Relaxed structures: amorphous Ni41Co21Nb19Ta19

A learned potential made each cell by melting and quenching, and DFT then relaxed it at 0 K.

A cell of the glass, with its volume free (Co20Nb18Ni39Ta18), relaxed in r2SCAN:
95
Lattice="10.8388 0 0 0 10.8388 0 0 0 10.8388" pbc="T T T"
Ni 10.286 10.794 0.122
Co 3.731 5.786 0.212
Co 7.228 7.801 0.227
Nb 2.298 9.684 0.306
Nb 5.855 1.838 0.444
Co 9.46 4.441 0.425
Nb 3.196 3.226 0.62
Nb 1.377 5.869 0.629
Ta 9.582 7.072 0.989
Co 3.679 0.799 1.063
Ta 5.788 9.606 1.149
Co 5.484 4.336 1.162
Ni 7.469 5.585 1.157
Ni 7.853 0.633 1.496
Ni 8.641 9.295 1.502
Co 5.421 6.842 1.65
Ni 9.732 2.161 1.685
Ni 0.365 9.012 1.749
Ta 1.109 1.193 1.782
Ni 7.594 3.255 1.975
Ni 0.768 3.759 1.964
Nb 3.172 7.833 2.049
Nb 3.552 5.218 2.684
Co 5.747 0.481 2.828
Ni 0.681 6.725 2.849
Nb 9.31 5.07 3.046
Ta 7.345 7.403 3.106
Nb 5.141 2.801 3.201
Ta 3.413 10.681 3.242
Ni 2.588 2.59 3.318
Co 6.424 5.059 3.303
Ni 5.225 8.755 3.359
Nb 9.751 10.792 3.378
Ni 9.623 8.183 3.583
Co 7.671 1.397 3.676
Ni 7.518 9.782 3.747
Co 10.294 2.651 3.979
Ta 1.322 8.933 4.061
Ta 1.125 4.582 4.23
Ni 1.141 0.793 4.255
Ni 2.482 6.733 4.556
Ta 7.926 3.392 4.848
Ni 3.457 4.308 5.07
Nb 4.997 6.467 5.061
Ni 3.669 8.757 5.076
Ni 3.975 1.792 5.2
Ni 7.753 5.965 5.292
Nb 5.658 10.61 5.302
Nb 10.697 6.861 5.42
Co 6.272 8.336 5.48
Ni 5.713 4.229 5.586
Ni 8.195 0.304 5.781
Co 1.752 2.696 5.765
Ni 10.682 9.847 5.851
Ta 8.506 8.61 6.142
Ta 2.482 10.758 6.13
Nb 10.484 1.473 6.24
Ni 6.254 2.015 6.152
Nb 10.087 4.355 6.328
Ni 1.884 8.398 6.692
Nb 2.124 5.677 6.832
Ni 8.445 2.316 7.327
Ni 4.512 0.479 7.423
Ta 3.995 3.11 7.379
Ni 8.91 6.312 7.414
Co 4.519 5.607 7.549
Ni 6.686 7.043 7.498
Ta 4.48 8.356 7.49
Ta 6.999 4.483 7.694
Ni 10.728 7.869 7.733
Ni 6.65 9.702 7.707
Co 2.045 1.468 7.921
Co 0.954 3.574 7.856
Ni 8.869 10.774 8.087
Ta 6.496 1.403 8.525
Ta 0.483 10.122 8.476
Ni 2.93 9.979 8.621
Ni 10.529 1.622 8.727
Co 9.316 3.915 8.82
Ta 10.813 5.839 9.038
Ni 2.632 4.651 9.231
Nb 2.427 7.306 9.196
Nb 8.626 8.404 9.158
Co 3.812 1.639 9.506
Co 4.954 3.867 9.536
Ni 8.248 5.958 9.705
Ta 5.727 6.269 9.741
Co 5.013 10.488 9.734
Ni 1.684 0.974 10.182
Ni 0.224 8.304 10.218
Ni 7.448 10.385 10.165
Ta 8.648 1.866 10.309
Nb 0.607 3.264 10.315
Co 7.181 3.865 10.305
Ni 4.425 8.204 10.438

A cell of the glass, with its volume free (Co20Nb19Ni40Ta19), relaxed in r2SCAN:
98
Lattice="10.9599 0 0 0 10.9599 0 0 0 10.9599" pbc="T T T"
Ta 10.076 3.396 0.094
Co 3.377 0.035 0.212
Ni 10.05 0.865 0.39
Ni 7.507 3.182 0.413
Ni 9.804 9.099 0.632
Co 0.982 10.26 0.631
Co 5.948 1.38 0.739
Ni 4.999 3.857 0.739
Nb 2.391 4.187 0.887
Ta 7.174 7.624 0.877
Co 2.746 8.689 0.903
Ni 9.639 6.617 1.279
Ta 7.74 10.452 1.317
Ni 1.559 1.506 1.523
Ta 4.269 6.782 1.493
Ni 4.983 9.668 1.593
Ni 1.689 6.627 1.668
Co 6.375 5.35 1.801
Co 8.274 1.746 2.112
Ni 0.159 4.736 2.1
Nb 3.986 1.785 2.309
Ni 2.739 10.411 2.379
Ni 10.253 10.737 2.493
Ni 6.298 2.964 2.63
Ta 8.648 4.51 2.619
Nb 0.487 8.561 2.619
Ni 8.842 8.593 2.675
Nb 10.559 2.25 2.867
Ni 4.106 4.58 2.945
Ni 6.188 0.395 3.04
Ni 1.942 3.227 3.228
Ni 7.712 6.652 3.432
Ta 6.35 8.847 3.483
Ni 10.2 6.452 3.697
Ni 5.3 6.575 3.75
Nb 3.218 8.232 3.689
Nb 1.755 5.693 3.986
Nb 1.79 0.608 4.185
Ta 8.568 0.195 4.267
Ni 6.47 4.574 4.3
Ni 4.296 10.458 4.25
Co 8.442 2.822 4.536
Ni 10.781 4.126 4.525
Ni 4.03 2.915 4.616
Ni 10.95 10.168 4.938
Nb 6.181 1.802 4.984
Ni 0.803 7.892 4.974
Ta 9.057 8.44 5.084
Ni 10.449 1.592 5.338
Co 8.667 5.174 5.268
Ta 1.875 3.018 5.733
Nb 4.307 5.249 5.697
Co 4.794 8.14 5.671
Nb 6.882 6.829 5.923
Ta 6.585 9.954 6.013
Co 2.506 6.613 6.218
Nb 3.782 0.753 6.346
Ta 2.541 9.147 6.282
Ta 10.403 6.34 6.442
Nb 6.95 3.817 6.648
Ta 9.907 3.475 6.846
Co 9.46 10.611 6.799
Ni 8.21 1.569 6.879
Ta 0.969 0.467 7.127
Ni 4.494 3.102 7.12
Co 0.152 8.874 7.1
Ni 1.224 4.71 7.327
Co 8.74 8.33 7.532
Ni 5.963 1.121 7.686
Ni 8.262 5.744 7.788
Co 4.801 9.68 7.823
Co 2.17 2.477 8.008
Ni 5.758 5.263 8.108
Nb 4.101 7.3 8.091
Co 7.553 10.383 8.154
Nb 1.277 6.99 8.46
Ni 3.71 0.84 8.777
Ni 10.238 1.883 8.802
Nb 6.663 7.743 8.78
Ni 8.242 3.417 8.859
Nb 3.392 4.652 8.942
Ni 10.242 4.929 8.911
Nb 2.425 9.52 9.239
Nb 10.375 10.031 9.257
Ta 5.642 2.877 9.464
Co 1.18 3.719 9.651
Ta 9.504 7.259 9.703
Ta 8.071 1.167 9.783
Ta 1.34 1.211 10.018
Nb 5.594 10.646 10.015
Ni 7.995 9.385 10.109
Ta 7.569 5.311 10.336
Co 5.211 6.024 10.35
Co 2.759 6.685 10.408
Ni 4.634 8.429 10.406
Co 3.472 2.401 10.609
Ni 0.749 8.042 10.731
Ni 0.459 5.683 10.843

A cell of the glass, with its volume free (Co22Nb19Ni42Ta19), relaxed in r2SCAN:
102
Lattice="11.0686 0 0 0 11.0686 0 0 0 11.0686" pbc="T T T"
Ni 7.498 3.559 0.011
Ni 5.216 6.611 0.03
Ni 0.935 7.832 0.062
Ni 6.908 8.671 0.11
Nb 4.495 10.144 0.131
Ta 9.388 8.028 0.297
Co 3.339 8.142 0.432
Co 1.134 5.268 0.613
Ni 9.32 5.543 0.646
Ni 5.498 4.373 0.848
Ta 8.499 10.864 0.907
Ta 0.895 2.898 1.151
Ni 1.836 9.977 1.161
Ni 8.969 2.158 1.441
Ni 11.06 0.584 1.525
Co 4.407 0.971 1.646
Ni 3.5 5.755 1.584
Ni 7.353 6.675 1.64
Ni 6.254 10.463 1.828
Ni 10.825 6.729 2.046
Ta 5.275 7.912 2.067
Ni 7.755 4.407 2.199
Ni 10.82 9.139 2.198
Nb 3.594 3.273 2.3
Co 10.157 4.194 2.322
Ta 6.386 2.365 2.507
Ta 2.166 7.663 2.495
Ta 2.153 0.706 2.835
Co 3.817 9.882 2.787
Nb 8.228 8.871 2.895
Ni 5.518 5.257 3.047
Ta 1.204 4.861 3.171
Co 7.881 0.57 3.302
Co 0.357 2.357 3.612
Nb 9.011 6.171 3.686
Nb 10.284 11.027 3.841
Ta 9.028 2.656 3.904
Ni 4.46 1.105 4.013
Co 3.395 5.449 4.147
Co 6.641 7.155 4.069
Ni 1.455 9.483 4.078
Ni 4.215 7.917 4.265
Nb 6.054 9.867 4.289
Co 0.592 7.079 4.354
Ni 7.161 4.138 4.54
Ni 2.559 2.83 4.658
Ni 4.898 3.364 4.673
Ni 10.042 8.684 4.763
Ni 10.214 4.578 5.078
Ni 1.392 0.68 5.205
Ta 6.691 1.563 5.428
Ta 3.474 10.324 5.404
Co 8.272 10.442 5.397
Ni 1.439 5.027 5.547
Ta 5.364 5.753 5.644
Ta 2.58 7.26 5.903
Nb 7.816 7.981 5.981
Co 8.201 5.43 6.226
Ni 10.299 0.631 6.311
Ta 0.464 2.845 6.274
Ni 4.294 1.553 6.442
Ni 8.792 2.844 6.364
Co 5.306 8.11 6.457
Nb 10.718 6.771 6.597
Ta 0.787 9.573 6.603
Ni 6.211 3.72 6.797
Nb 3.351 3.949 6.843
Ni 9.462 9.302 7.178
Ta 5.811 10.373 7.207
Ni 3.349 9.238 7.552
Ni 10.196 4.52 7.716
Nb 8.326 0.549 7.756
Nb 1.953 0.961 7.76
Co 6.466 6.252 7.832
Ni 3.901 6.42 7.795
Co 1.555 5.412 7.859
Co 6.092 1.709 8.19
Ni 8.845 6.719 8.224
Ni 10.238 2.11 8.33
Ni 1.68 7.653 8.307
Ta 7.934 3.73 8.531
Ni 7.333 8.566 8.47
Co 10.861 10.777 8.598
Co 3.837 2.46 8.869
Co 4.152 0.1 8.962
Co 10.611 8.431 9.051
Nb 1.518 3.499 9.174
Nb 5.042 8.18 9.213
Nb 5.206 4.491 9.291
Ta 1.964 9.708 9.622
Nb 10.88 6.057 9.652
Ni 8.819 9.925 9.658
Ni 6.555 10.659 9.662
Co 8.289 1.466 10.04
Nb 2.829 6.15 10.114
Ni 0.357 1.253 10.231
Nb 7.458 6.137 10.186
Nb 9.924 3.45 10.487
Nb 5.732 1.824 10.692
Ta 2.732 1.311 10.864
Co 3.314 3.815 10.941
Ni 10.851 10.022 10.941

A cell of the glass, with its volume free (Co20Nb19Ni40Ta19), relaxed in r2SCAN:
98
Lattice="10.965 0 0 0 10.965 0 0 0 10.965" pbc="T T T"
Ta 0.397 8.913 0.057
Nb 8.815 10.829 0.271
Ni 9.875 2.169 0.358
Ni 7.11 8.597 0.432
Ta 0.931 3.804 0.628
Ni 5.35 4.233 0.562
Ni 9.398 4.779 0.578
Co 0.823 6.367 0.699
Ni 2.636 8.183 0.982
Ni 7.164 5.609 1.172
Co 6.475 0.11 1.291
Nb 7.443 2.795 1.341
Ta 9.162 7.335 1.272
Ni 3.647 10.542 1.281
Ni 4.917 1.889 1.496
Ni 5.338 8.954 1.955
Ni 9.951 9.742 2.039
Co 2.514 1.604 2.119
Ta 3.464 3.847 2.083
Ni 1.403 10.246 2.073
Nb 4.915 6.493 2.191
Co 9.899 3.422 2.443
Co 8.611 1.115 2.537
Ni 0.612 7.967 2.475
Ta 0.064 1.309 2.592
Ni 2.369 6.156 2.564
Co 10.732 5.661 2.678
Co 7.128 7.446 2.813
Ni 5.863 3.976 3.071
Nb 7.699 9.778 3.236
Nb 8.229 5.223 3.259
Ta 2.961 8.78 3.385
Ta 4.948 10.94 3.511
Ta 1.176 3.799 3.797
Ni 9.455 7.668 3.76
Ni 4.1 2.395 4.073
Nb 6.778 1.815 4.157
Co 3.678 4.722 4.321
Ni 5.53 8.459 4.282
Ta 10.9 9.743 4.264
Nb 2.407 0.521 4.405
Ni 5.785 5.97 4.495
Nb 1.002 6.684 4.673
Ta 9.361 2.98 4.769
Ni 3.59 7.019 4.913
Ni 9.118 0.531 4.967
Ni 0.487 1.572 5.241
Co 9.679 5.563 5.235
Ni 7.238 4.355 5.559
Ta 7.63 7.144 5.568
Ni 3.924 9.616 5.676
Co 1.631 9.072 5.771
Ni 8.697 9.318 5.753
Ni 10.421 7.882 6.009
Nb 6.403 10.23 6.04
Co 4.486 1.023 6.188
Ta 2.713 2.839 6.229
Ni 0.31 3.895 6.237
Co 2.219 5.29 6.188
Co 5.35 7.751 6.533
Ni 7.979 1.854 6.626
Ni 10.857 10.581 6.618
Ta 4.564 5.284 6.679
Ni 0.241 6.023 7.343
Nb 2.794 7.736 7.291
Nb 6.133 3.096 7.443
Ta 8.954 4.553 7.421
Ta 2.317 0.057 7.512
Ta 10.604 1.933 7.523
Ni 8.96 7.197 7.767
Ni 6.73 5.851 7.858
Nb 8.623 10.611 7.898
Ni 6.05 0.759 8.04
Nb 0.159 8.645 8.148
Co 4.558 9.664 8.113
Ni 3.923 2.32 8.31
Ta 6.796 8.332 8.551
Nb 2.109 4.6 8.657
Co 4.458 6.866 8.693
Co 1.562 2.219 9.007
Ni 4.842 4.484 9.158
Ni 10.874 10.926 9.203
Nb 8.252 1.979 9.285
Co 10.443 3.655 9.374
Ni 1.935 7.347 9.602
Ni 2.364 9.751 9.633
Nb 10.491 6.153 9.691
Co 9.2 8.873 9.749
Ta 7.465 4.417 9.865
Ni 6.671 10.455 9.88
Co 8.119 6.731 10.024
Nb 4.272 0.546 10.073
Ni 5.888 2.357 10.13
Co 5.79 6.436 10.455
Nb 4.583 8.646 10.518
Ni 3.335 3.061 10.638
Ta 3.301 5.795 10.917
Nb 1.437 0.917 10.961
